Relaxed structures: P-4m2 AlInAs2(100) [zincblende (110)] on Cmcm CaPtO3(110)

3 cells of AlInAs2(100) on 2 of CaPtO3(110), with [011] along [001]; the film is strained by +2.3% and +1.5% in the plane and −1.1% along its normal. The learned potential PET-MAD placed the film on the substrate, for up to three pairs of terminations. DFT then relaxed up to 6 Å on each side of the interface, with the rest of the substrate held and the rest of the film rigid, and the same atoms of each slab alone.

The interface (18 Al, 36 As, 32 Ca, 18 In, 96 O and 32 Pt atoms), relaxed in r2SCAN+rVV10:
232
Lattice="0 7.3569 0 -10.3379 0 0 0 0 60.48" pbc="T T F"
O -7.044 3.848 6.733
O -1.875 3.848 6.733
O -7.042 7.208 6.732
O -1.873 7.208 6.732
Ca -5.908 1.849 7.155
Ca -0.739 1.849 7.155
O -9.153 5.524 7.449
O -3.984 5.524 7.449
Pt -8.517 3.723 7.91
Pt -3.348 3.723 7.91
Pt -8.515 7.325 7.909
Pt -3.346 7.325 7.909
O -7.856 1.846 8.206
O -2.688 1.846 8.206
Ca -6.093 5.526 8.178
Ca -0.924 5.526 8.178
O -5.223 0.323 8.951
O -0.054 0.323 8.951
O -5.221 3.361 8.95
O -0.052 3.361 8.95
O -8.089 3.976 9.832
O -2.92 3.976 9.832
O -8.092 7.058 9.831
O -2.923 7.058 9.831
Ca -6.867 1.84 10.193
Ca -1.698 1.84 10.193
O -5.356 5.518 10.504
O -0.187 5.518 10.504
Pt -9.776 3.679 10.867
Pt -4.607 3.679 10.867
Pt -9.777 7.355 10.867
Pt -4.607 7.355 10.867
O -9.006 1.838 11.142
O -3.837 1.838 11.142
Ca -7.371 5.518 11.563
Ca -2.202 5.518 11.563
O -6.296 0.347 11.982
O -1.127 0.347 11.982
O -6.296 3.331 11.982
O -1.127 3.331 11.982
O -9.044 4.026 12.755
O -3.875 4.026 12.755
O -9.044 7.009 12.755
O -3.875 7.009 12.755
Ca -7.898 1.839 13.12
Ca -2.729 1.839 13.12
O -6.342 5.518 13.617
O -1.173 5.518 13.617
Pt -5.563 0 13.865
Pt -0.394 0 13.865
Pt -5.563 3.679 13.865
Pt -0.394 3.679 13.865
O -9.953 1.839 14.114
O -4.784 1.839 14.114
Ca -8.398 5.518 14.61
Ca -3.228 5.518 14.61
O -7.251 0.347 14.976
O -2.082 0.347 14.976
O -7.251 3.331 14.976
O -2.082 3.331 14.976
O -9.999 4.026 15.748
O -4.83 4.026 15.748
O -9.999 7.009 15.748
O -4.83 7.009 15.748
Ca -8.853 1.839 16.114
Ca -3.684 1.839 16.114
O -7.297 5.518 16.61
O -2.128 5.518 16.61
Pt -6.518 0 16.858
Pt -1.349 0 16.858
Pt -6.518 3.679 16.858
Pt -1.349 3.679 16.858
O -5.739 1.839 17.107
O -0.57 1.839 17.107
Ca -9.352 5.518 17.603
Ca -4.184 5.518 17.603
O -8.206 0.347 17.969
O -3.037 0.347 17.969
O -8.206 3.331 17.969
O -3.037 3.331 17.969
O -5.785 4.026 18.741
O -0.616 4.026 18.741
O -5.785 7.009 18.741
O -0.616 7.009 18.741
Ca -9.808 1.839 19.107
Ca -4.639 1.839 19.107
O -8.252 5.518 19.603
O -3.083 5.518 19.603
Pt -7.473 0 19.852
Pt -2.304 0 19.852
Pt -7.473 3.679 19.852
Pt -2.304 3.679 19.852
O -6.694 1.839 20.1
O -1.525 1.839 20.1
Ca -10.307 5.518 20.597
Ca -5.138 5.518 20.597
O -9.161 0.347 20.962
O -3.992 0.347 20.962
O -9.161 3.331 20.962
O -3.992 3.331 20.962
O -6.74 4.026 21.735
O -1.571 4.026 21.735
O -6.74 7.009 21.735
O -1.571 7.009 21.735
Ca -5.594 1.839 22.1
Ca -0.425 1.839 22.1
O -9.207 5.518 22.597
O -4.038 5.518 22.597
Pt -8.428 0 22.845
Pt -3.259 0 22.845
Pt -8.428 3.679 22.845
Pt -3.259 3.679 22.845
O -7.649 1.839 23.094
O -2.48 1.839 23.094
Ca -6.093 5.518 23.59
Ca -0.925 5.518 23.59
O -10.116 0.347 23.956
O -4.947 0.347 23.956
O -10.116 3.331 23.956
O -4.947 3.331 23.956
O -7.704 4.031 24.723
O -2.54 4.039 24.719
O -7.686 6.997 24.72
O -2.538 6.995 24.699
Ca -1.371 1.856 25.027
Ca -6.583 1.853 25.113
O -10.147 5.523 25.563
O -4.99 5.505 25.578
Pt -9.396 0.011 25.837
Pt -4.237 3.673 25.84
Pt -4.221 7.339 25.82
Pt -9.396 3.685 25.852
O -3.472 1.831 26.008
O -8.635 1.847 26.136
Ca -1.819 5.539 26.541
Ca -7.009 5.481 26.552
O -0.799 0.378 26.735
O -5.905 0.314 26.856
O -5.921 3.301 26.91
O -0.754 3.317 26.875
O -3.468 3.98 27.729
O -3.411 6.997 27.704
Ca -2.264 1.818 27.826
O -8.725 4.046 27.778
O -8.707 7.04 27.753
Ca -7.554 1.91 28.153
O -5.812 5.536 28.575
O -0.776 5.494 28.635
Pt -0.042 3.601 28.925
Pt -4.996 7.348 28.926
Pt -5.039 3.723 29.015
Pt -10.302 7.345 28.975
O -9.534 1.801 29.319
O -4.103 1.792 29.436
Ca -2.812 5.419 29.39
Ca -7.904 5.668 29.441
O -1.825 3.097 29.833
O -6.741 0.386 29.879
O -6.89 3.554 29.853
O -1.651 0.261 30.251
Al -2.667 1.739 30.574
As -9.812 4.187 31.195
Al -0.559 6.582 31.33
Al -7.552 3.159 31.405
As -6.237 1.044 31.496
In -4.425 4.173 31.801
As -2.915 6.235 32.482
As -3.049 2.207 32.956
In -0.471 2.687 33.109
As -6.596 4.51 33.213
As -9.887 0.172 33.302
In -7.349 6.982 33.3
As -2.841 6.145 34.954
Al -3.779 1.111 35.081
As -6.269 1.182 35.141
Al -0.368 6.137 35.137
Al -7.278 3.454 35.243
As -9.76 3.819 35.206
As -3.001 2.271 37.176
In -0.355 2.346 37.177
As -6.447 4.723 37.176
In -3.801 4.798 37.177
As -9.893 7.176 37.176
In -7.247 7.251 37.177
Al -3.8 1.123 39.224
As -6.298 1.249 39.224
Al -7.246 3.576 39.224
As -9.744 3.701 39.224
Al -0.354 6.028 39.224
As -2.852 6.153 39.224
As -3.001 2.271 41.271
In -0.355 2.346 41.272
As -6.447 4.723 41.271
In -3.801 4.798 41.272
As -9.893 7.176 41.271
In -7.247 7.251 41.272
Al -3.8 1.123 43.319
As -6.298 1.249 43.319
Al -7.246 3.576 43.319
As -9.744 3.701 43.319
Al -0.354 6.028 43.319
As -2.852 6.153 43.319
As -3.001 2.271 45.366
In -0.355 2.346 45.366
As -6.447 4.723 45.366
In -3.801 4.798 45.366
As -9.893 7.176 45.366
In -7.247 7.251 45.366
Al -3.8 1.123 47.413
As -6.298 1.249 47.414
Al -7.246 3.576 47.413
As -9.744 3.701 47.414
Al -0.354 6.028 47.413
As -2.852 6.153 47.414
In -0.356 2.33 49.437
In -3.802 4.783 49.437
In -7.248 7.235 49.437
As -3.012 2.24 49.471
As -6.457 4.693 49.471
As -9.903 7.145 49.471
As -6.296 1.247 51.52
As -9.742 3.7 51.52
As -2.85 6.152 51.52
Al -3.799 1.116 51.568
Al -7.245 3.568 51.568
Al -0.353 6.021 51.568
In -0.605 1.986 53.069
In -4.05 4.438 53.069
In -7.496 6.89 53.069
As -3.113 2.103 53.711
As -6.559 4.556 53.711
As -10.005 7.008 53.711

The strained slab of P-4m2 AlInAs2(100) [zincblende (110)] alone (18 Al, 36 As and 18 In atoms), relaxed in r2SCAN+rVV10:
72
Lattice="0 7.3569 0 -10.3379 0 0 0 0 36" pbc="T T F"
As -6.374 1.181 6.518
As -9.82 3.634 6.518
As -2.928 6.086 6.518
Al -4.034 0.826 7.259
Al -7.48 3.278 7.259
Al -0.588 5.73 7.258
In -0.337 2.401 8.713
In -3.783 4.854 8.713
In -7.229 7.306 8.713
As -2.98 2.326 8.873
As -6.426 4.778 8.873
As -9.872 7.23 8.873
As -6.315 1.26 10.849
As -9.761 3.712 10.849
As -2.869 6.165 10.849
Al -3.804 1.15 10.904
Al -7.25 3.602 10.904
Al -0.358 6.054 10.904
As -2.998 2.303 12.928
In -0.352 2.378 12.928
As -6.444 4.755 12.928
In -3.798 4.83 12.928
As -9.89 7.207 12.928
In -7.244 7.282 12.928
Al -3.796 1.155 14.975
As -6.295 1.28 14.975
Al -7.242 3.607 14.975
As -9.741 3.733 14.975
Al -0.35 6.06 14.975
As -2.849 6.185 14.975
As -2.998 2.303 17.022
In -0.352 2.378 17.023
As -6.444 4.755 17.022
In -3.798 4.83 17.023
As -9.89 7.207 17.022
In -7.244 7.282 17.023
Al -3.796 1.155 19.07
As -6.295 1.28 19.07
Al -7.242 3.607 19.07
As -9.741 3.733 19.07
Al -0.35 6.06 19.07
As -2.849 6.185 19.07
As -2.998 2.303 21.117
In -0.352 2.378 21.117
As -6.444 4.755 21.117
In -3.798 4.83 21.117
As -9.89 7.207 21.117
In -7.244 7.282 21.117
Al -3.796 1.155 23.164
As -6.295 1.28 23.165
Al -7.242 3.607 23.164
As -9.741 3.733 23.165
Al -0.35 6.06 23.164
As -2.849 6.185 23.165
As -3.008 2.272 25.222
In -0.353 2.362 25.188
As -6.454 4.724 25.222
In -3.799 4.814 25.188
As -9.9 7.177 25.222
In -7.245 7.267 25.188
Al -3.796 1.148 27.319
As -6.293 1.279 27.271
Al -7.242 3.6 27.319
As -9.739 3.731 27.271
Al -0.349 6.052 27.319
As -2.847 6.184 27.271
In -0.601 2.017 28.82
In -4.047 4.47 28.82
In -7.493 6.922 28.82
As -3.109 2.135 29.462
As -6.555 4.587 29.462
As -10.001 7.04 29.462

The interface (18 Al, 36 As, 32 Ca, 18 In, 96 O and 32 Pt atoms), relaxed in r2SCAN+rVV10:
232
Lattice="0 7.3569 0 -10.3379 0 0 0 0 61.44" pbc="T T F"
O -9.605 0.928 6.822
O -4.436 0.928 6.822
O -7.191 4.321 7.379
O -2.022 4.321 7.379
Ca -6.016 2.398 7.492
Ca -0.847 2.398 7.492
O -9.485 5.71 8.077
O -4.316 5.71 8.077
Pt -8.913 0.264 8.442
Pt -3.744 0.264 8.442
Pt -8.693 3.95 8.507
Pt -3.524 3.95 8.507
O -7.96 2.01 8.616
O -2.792 2.01 8.616
Ca -6.332 5.598 9.097
Ca -1.163 5.598 9.097
O -5.32 0.347 9.648
O -0.151 0.347 9.648
O -5.327 3.416 9.57
O -0.158 3.416 9.57
O -8.075 7.033 10.342
O -2.906 7.033 10.342
O -8.115 3.99 10.411
O -2.946 3.99 10.411
Ca -6.946 1.832 10.68
Ca -1.777 1.832 10.68
O -5.365 5.515 11.208
O -0.196 5.515 11.208
Pt -9.793 3.674 11.48
Pt -4.623 3.674 11.48
Pt -9.754 7.351 11.489
Pt -4.585 7.351 11.489
O -8.997 1.837 11.716
O -3.828 1.837 11.716
Ca -7.418 5.553 12.189
Ca -2.249 5.553 12.189
O -6.296 0.347 12.582
O -1.127 0.347 12.582
O -6.296 3.331 12.582
O -1.127 3.331 12.582
O -9.044 4.026 13.355
O -3.875 4.026 13.355
O -9.044 7.009 13.355
O -3.875 7.009 13.355
Ca -7.898 1.839 13.72
Ca -2.729 1.839 13.72
O -6.342 5.518 14.217
O -1.173 5.518 14.217
Pt -5.563 0 14.465
Pt -0.394 0 14.465
Pt -5.563 3.679 14.465
Pt -0.394 3.679 14.465
O -9.953 1.839 14.714
O -4.784 1.839 14.714
Ca -8.398 5.518 15.21
Ca -3.228 5.518 15.21
O -7.251 0.347 15.576
O -2.082 0.347 15.576
O -7.251 3.331 15.576
O -2.082 3.331 15.576
O -9.999 4.026 16.348
O -4.83 4.026 16.348
O -9.999 7.009 16.348
O -4.83 7.009 16.348
Ca -8.853 1.839 16.714
Ca -3.684 1.839 16.714
O -7.297 5.518 17.21
O -2.128 5.518 17.21
Pt -6.518 0 17.459
Pt -1.349 0 17.459
Pt -6.518 3.679 17.459
Pt -1.349 3.679 17.459
O -5.739 1.839 17.707
O -0.57 1.839 17.707
Ca -9.352 5.518 18.203
Ca -4.184 5.518 18.203
O -8.206 0.347 18.569
O -3.037 0.347 18.569
O -8.206 3.331 18.569
O -3.037 3.331 18.569
O -5.785 4.026 19.342
O -0.616 4.026 19.342
O -5.785 7.009 19.342
O -0.616 7.009 19.342
Ca -9.808 1.839 19.707
Ca -4.639 1.839 19.707
O -8.252 5.518 20.204
O -3.083 5.518 20.204
Pt -7.473 0 20.452
Pt -2.304 0 20.452
Pt -7.473 3.679 20.452
Pt -2.304 3.679 20.452
O -6.694 1.839 20.701
O -1.525 1.839 20.701
Ca -10.307 5.518 21.197
Ca -5.138 5.518 21.197
O -9.161 0.347 21.562
O -3.992 0.347 21.562
O -9.161 3.331 21.562
O -3.992 3.331 21.562
O -6.74 4.026 22.335
O -1.571 4.026 22.335
O -6.74 7.009 22.335
O -1.571 7.009 22.335
Ca -5.594 1.839 22.701
Ca -0.425 1.839 22.701
O -9.207 5.518 23.197
O -4.038 5.518 23.197
Pt -8.428 0 23.445
Pt -3.259 0 23.445
Pt -8.428 3.679 23.445
Pt -3.259 3.679 23.445
O -7.649 1.839 23.694
O -2.48 1.839 23.694
Ca -6.093 5.518 24.19
Ca -0.925 5.518 24.19
O -10.116 0.347 24.556
O -4.947 0.347 24.556
O -10.116 3.331 24.556
O -4.947 3.331 24.556
O -7.718 4.04 25.31
O -2.511 4.037 25.314
O -7.706 6.994 25.325
O -2.527 7.008 25.32
Ca -1.369 1.844 25.642
Ca -6.552 1.831 25.681
O -10.16 5.509 26.191
O -4.98 5.532 26.167
Pt -4.223 0.004 26.436
Pt -9.386 3.67 26.448
Pt -4.234 3.696 26.42
Pt -9.381 7.346 26.439
O -3.469 1.851 26.588
O -8.606 1.828 26.692
Ca -6.965 5.503 27.182
Ca -1.86 5.492 27.176
O -5.983 3.339 27.338
O -0.736 0.335 27.534
O -5.886 0.357 27.525
O -0.734 3.304 27.507
O -3.432 4.042 28.288
O -8.667 6.967 28.34
O -3.468 7.044 28.306
Ca -2.336 1.857 28.448
O -8.691 3.993 28.371
Ca -7.45 1.929 28.654
O -5.823 5.592 29.235
O -0.785 5.419 29.263
Pt -0.018 7.302 29.414
Pt -10.328 3.535 29.534
Pt -5.073 0.081 29.637
Pt -4.962 3.776 29.585
O -9.513 1.722 29.651
O -4.091 1.896 30.051
Ca -7.923 5.471 30.06
Ca -2.804 5.484 30.112
O -1.776 0.298 30.506
O -1.788 3.153 30.487
O -6.743 3.477 30.456
Al -2.608 1.729 31.107
O -9.521 6.749 31.126
As -6.127 0.521 31.69
As -9.511 3.57 31.884
Al -7.109 2.805 31.975
Al -10.29 5.865 32.399
As -2.37 6.116 33.166
As -2.679 1.621 33.626
In -3.682 3.975 33.586
In -0.089 2.026 33.761
In -6.824 6.611 33.822
As -6.237 4.076 33.907
As -9.338 7.022 34.274
As -2.385 5.811 35.698
As -5.892 0.74 35.836
Al -3.421 0.732 35.839
As -9.411 3.279 35.875
Al -6.924 3.034 35.964
Al -10.255 5.604 35.956
As -2.608 1.839 37.923
In -10.3 1.914 37.923
As -6.054 4.291 37.923
In -3.408 4.366 37.923
As -9.5 6.743 37.923
In -6.854 6.818 37.923
Al -3.407 0.691 39.97
As -5.905 0.816 39.971
Al -6.853 3.143 39.97
As -9.351 3.269 39.971
Al -10.299 5.596 39.97
As -2.46 5.721 39.971
As -2.608 1.839 42.017
In -10.3 1.914 42.018
As -6.054 4.291 42.017
In -3.408 4.366 42.018
As -9.5 6.743 42.017
In -6.854 6.818 42.018
Al -3.407 0.691 44.065
As -5.905 0.816 44.065
Al -6.853 3.143 44.065
As -9.351 3.269 44.065
Al -10.299 5.596 44.065
As -2.46 5.721 44.065
As -2.608 1.839 46.112
In -10.3 1.914 46.113
As -6.054 4.291 46.112
In -3.408 4.366 46.113
As -9.5 6.743 46.112
In -6.854 6.818 46.113
Al -3.407 0.691 48.16
As -5.905 0.816 48.16
Al -6.853 3.143 48.16
As -9.351 3.269 48.16
Al -10.299 5.596 48.16
As -2.46 5.721 48.16
As -2.619 1.808 50.218
In -10.301 1.898 50.184
As -6.065 4.261 50.218
In -3.409 4.351 50.184
As -9.511 6.713 50.218
In -6.856 6.803 50.184
Al -3.406 0.684 52.314
As -5.903 0.815 52.266
Al -6.852 3.136 52.314
As -9.349 3.267 52.266
Al -10.298 5.588 52.314
As -2.457 5.72 52.266
In -0.212 1.553 53.815
In -3.658 4.006 53.815
In -7.104 6.458 53.815
As -2.72 1.671 54.457
As -6.166 4.123 54.457
As -9.612 6.575 54.457

The interface (18 Al, 36 As, 32 Ca, 18 In, 96 O and 32 Pt atoms), relaxed in r2SCAN+rVV10:
232
Lattice="0 7.3569 0 -10.3379 0 0 0 0 60.48" pbc="T T F"
O -7.044 3.848 6.526
O -1.875 3.848 6.526
O -7.042 7.208 6.525
O -1.873 7.208 6.525
Ca -5.908 1.849 6.948
Ca -0.739 1.849 6.948
O -9.153 5.524 7.241
O -3.984 5.524 7.241
Pt -8.517 3.723 7.703
Pt -3.348 3.723 7.703
Pt -8.515 7.325 7.701
Pt -3.346 7.325 7.701
O -7.856 1.846 7.998
O -2.688 1.846 7.998
Ca -6.093 5.526 7.97
Ca -0.924 5.526 7.97
O -5.223 0.323 8.744
O -0.054 0.323 8.744
O -5.221 3.361 8.743
O -0.052 3.361 8.743
O -8.089 3.976 9.624
O -2.92 3.976 9.624
O -8.092 7.058 9.623
O -2.923 7.058 9.623
Ca -6.867 1.84 9.986
Ca -1.698 1.84 9.986
O -5.356 5.518 10.297
O -0.187 5.518 10.297
Pt -9.776 3.679 10.659
Pt -4.607 3.679 10.659
Pt -9.777 7.355 10.659
Pt -4.607 7.355 10.659
O -9.006 1.838 10.935
O -3.837 1.838 10.935
Ca -7.371 5.518 11.355
Ca -2.202 5.518 11.355
O -6.296 0.347 11.775
O -1.127 0.347 11.775
O -6.296 3.331 11.775
O -1.127 3.331 11.775
O -9.044 4.026 12.547
O -3.875 4.026 12.547
O -9.044 7.009 12.547
O -3.875 7.009 12.547
Ca -7.898 1.839 12.913
Ca -2.729 1.839 12.913
O -6.342 5.518 13.409
O -1.173 5.518 13.409
Pt -5.563 0 13.658
Pt -0.394 0 13.658
Pt -5.563 3.679 13.658
Pt -0.394 3.679 13.658
O -9.953 1.839 13.906
O -4.784 1.839 13.906
Ca -8.398 5.518 14.402
Ca -3.228 5.518 14.402
O -7.251 0.347 14.768
O -2.082 0.347 14.768
O -7.251 3.331 14.768
O -2.082 3.331 14.768
O -9.999 4.026 15.54
O -4.83 4.026 15.54
O -9.999 7.009 15.54
O -4.83 7.009 15.54
Ca -8.853 1.839 15.906
Ca -3.684 1.839 15.906
O -7.297 5.518 16.402
O -2.128 5.518 16.402
Pt -6.518 0 16.651
Pt -1.349 0 16.651
Pt -6.518 3.679 16.651
Pt -1.349 3.679 16.651
O -5.739 1.839 16.899
O -0.57 1.839 16.899
Ca -9.352 5.518 17.396
Ca -4.184 5.518 17.396
O -8.206 0.347 17.761
O -3.037 0.347 17.761
O -8.206 3.331 17.761
O -3.037 3.331 17.761
O -5.785 4.026 18.534
O -0.616 4.026 18.534
O -5.785 7.009 18.534
O -0.616 7.009 18.534
Ca -9.808 1.839 18.9
Ca -4.639 1.839 18.9
O -8.252 5.518 19.396
O -3.083 5.518 19.396
Pt -7.473 0 19.644
Pt -2.304 0 19.644
Pt -7.473 3.679 19.644
Pt -2.304 3.679 19.644
O -6.694 1.839 19.893
O -1.525 1.839 19.893
Ca -10.307 5.518 20.389
Ca -5.138 5.518 20.389
O -9.161 0.347 20.755
O -3.992 0.347 20.755
O -9.161 3.331 20.755
O -3.992 3.331 20.755
O -6.74 4.026 21.527
O -1.571 4.026 21.527
O -6.74 7.009 21.527
O -1.571 7.009 21.527
Ca -5.594 1.839 21.893
Ca -0.425 1.839 21.893
O -9.207 5.518 22.389
O -4.038 5.518 22.389
Pt -8.428 0 22.638
Pt -3.259 0 22.638
Pt -8.428 3.679 22.638
Pt -3.259 3.679 22.638
O -7.649 1.839 22.886
O -2.48 1.839 22.886
Ca -6.093 5.518 23.383
Ca -0.925 5.518 23.383
O -10.116 0.347 23.748
O -4.947 0.347 23.748
O -10.116 3.331 23.748
O -4.947 3.331 23.748
O -7.726 4.031 24.498
O -2.502 4.042 24.511
O -7.684 7.001 24.525
O -2.553 7.014 24.512
Ca -6.578 1.834 24.886
Ca -1.38 1.854 24.852
O -10.148 5.519 25.362
O -4.977 5.538 25.358
Pt -9.387 0.011 25.624
Pt -4.211 0.011 25.643
Pt -9.385 3.677 25.642
Pt -4.234 3.69 25.611
O -3.456 1.855 25.848
O -8.619 1.842 25.929
Ca -6.993 5.459 26.304
Ca -1.835 5.523 26.33
O -6.003 3.321 26.493
O -0.777 0.384 26.61
O -5.837 0.371 26.849
O -0.701 3.318 26.765
O -3.45 4.026 27.469
O -8.643 7.038 27.499
O -8.672 4.029 27.551
O -3.44 7.027 27.563
Ca -2.317 1.848 27.744
Ca -7.511 1.952 27.954
O -5.813 5.545 28.33
O -0.718 5.49 28.368
Pt -10.322 3.614 28.73
Pt -5.013 3.76 28.745
Pt -10.275 7.344 28.673
Pt -5.051 7.343 28.733
O -9.518 1.799 29.099
O -4.253 1.875 29.14
Ca -7.911 5.559 29.134
Ca -2.74 5.362 29.232
O -1.79 3.263 29.603
O -6.814 3.547 29.613
O -6.836 0.331 29.795
O -1.607 0.156 29.987
In -2.807 1.852 30.742
As -9.79 4.05 31.144
In -10.282 6.711 31.14
As -4.274 7.062 31.249
As -6.415 0.832 31.468
In -7.199 3.389 31.57
Al -0.496 3.011 33.144
As -2.98 3.119 33.074
Al -4.12 5.354 33.169
As -9.989 0.611 33.345
As -6.538 5.09 33.415
Al -7.604 7.325 33.427
In -3.917 1.64 35.126
As -6.578 1.34 35.237
As -3.23 6.425 35.231
As -10.088 3.958 35.29
In -0.61 6.457 35.278
In -7.479 3.805 35.431
Al -7.452 0.318 37.304
As -9.95 0.443 37.304
Al -0.56 2.77 37.304
As -3.058 2.895 37.304
Al -4.006 5.222 37.304
As -6.505 5.348 37.304
As -6.653 1.465 39.351
In -4.007 1.54 39.351
As -10.099 3.918 39.351
In -7.453 3.993 39.351
As -3.207 6.37 39.351
In -0.561 6.445 39.351
Al -7.452 0.318 41.398
As -9.95 0.443 41.399
Al -0.56 2.77 41.398
As -3.058 2.895 41.399
Al -4.006 5.222 41.398
As -6.505 5.348 41.399
As -6.653 1.465 43.446
In -4.007 1.54 43.446
As -10.099 3.918 43.446
In -7.453 3.993 43.446
As -3.207 6.37 43.446
In -0.561 6.445 43.446
Al -7.452 0.318 45.493
As -9.95 0.443 45.493
Al -0.56 2.77 45.493
As -3.058 2.895 45.493
Al -4.006 5.222 45.493
As -6.505 5.348 45.493
As -6.653 1.465 47.54
In -4.007 1.54 47.541
As -10.099 3.918 47.54
In -7.453 3.993 47.541
As -3.207 6.37 47.54
In -0.561 6.445 47.541
Al -7.462 0.307 49.564
As -9.966 0.429 49.611
Al -0.57 2.76 49.564
As -3.074 2.881 49.611
Al -4.016 5.212 49.564
As -6.52 5.333 49.611
As -6.635 1.484 51.59
As -10.081 3.936 51.59
As -3.189 6.388 51.59
In -3.988 1.561 51.743
In -7.434 4.013 51.743
In -0.542 6.465 51.743
Al -7.68 0.003 53.218
Al -0.788 2.455 53.218
Al -4.234 4.907 53.218
As -10.023 0.351 53.932
As -3.131 2.803 53.932
As -6.577 5.256 53.932

The strained slab of P-4m2 AlInAs2(100) [zincblende (110)] alone (18 Al, 36 As and 18 In atoms), relaxed in r2SCAN+rVV10:
72
Lattice="0 7.3569 0 -10.3379 0 0 0 0 36" pbc="T T F"
As -6.758 1.323 6.54
As -10.205 3.775 6.539
As -3.312 6.227 6.539
In -4.249 1.204 7.172
In -7.695 3.657 7.173
In -0.803 6.109 7.172
Al -7.445 0.345 8.685
As -9.949 0.466 8.723
Al -0.553 2.797 8.685
As -3.057 2.918 8.723
Al -3.999 5.249 8.685
As -6.503 5.37 8.723
As -6.658 1.458 10.781
In -4.005 1.549 10.8
As -10.104 3.91 10.781
In -7.451 4.001 10.8
As -3.212 6.363 10.781
In -0.559 6.454 10.8
Al -7.451 0.334 12.836
As -9.949 0.459 12.836
Al -0.559 2.786 12.836
As -3.057 2.912 12.836
Al -4.005 5.239 12.836
As -6.503 5.364 12.836
As -6.652 1.482 14.883
In -4.006 1.557 14.883
As -10.098 3.934 14.883
In -7.452 4.009 14.883
As -3.206 6.386 14.883
In -0.56 6.461 14.883
Al -7.451 0.334 16.931
As -9.949 0.459 16.931
Al -0.559 2.786 16.931
As -3.057 2.912 16.931
Al -4.005 5.239 16.931
As -6.503 5.364 16.931
As -6.652 1.482 18.978
In -4.006 1.557 18.978
As -10.098 3.934 18.978
In -7.452 4.009 18.978
As -3.206 6.386 18.978
In -0.56 6.461 18.978
Al -7.451 0.334 21.025
As -9.949 0.459 21.025
Al -0.559 2.786 21.025
As -3.057 2.912 21.025
Al -4.005 5.239 21.025
As -6.503 5.364 21.025
As -6.652 1.482 23.072
In -4.006 1.557 23.073
As -10.098 3.934 23.072
In -7.452 4.009 23.073
As -3.206 6.386 23.072
In -0.56 6.461 23.073
Al -7.461 0.324 25.096
As -9.965 0.445 25.143
Al -0.569 2.776 25.096
As -3.073 2.897 25.143
Al -4.015 5.228 25.096
As -6.519 5.35 25.143
As -6.634 1.5 27.122
As -10.08 3.952 27.122
As -3.188 6.405 27.122
In -3.987 1.577 27.275
In -7.433 4.029 27.275
In -0.541 6.482 27.275
Al -7.679 0.019 28.75
Al -0.787 2.472 28.75
Al -4.233 4.924 28.75
As -10.022 0.367 29.464
As -3.13 2.82 29.464
As -6.576 5.272 29.464
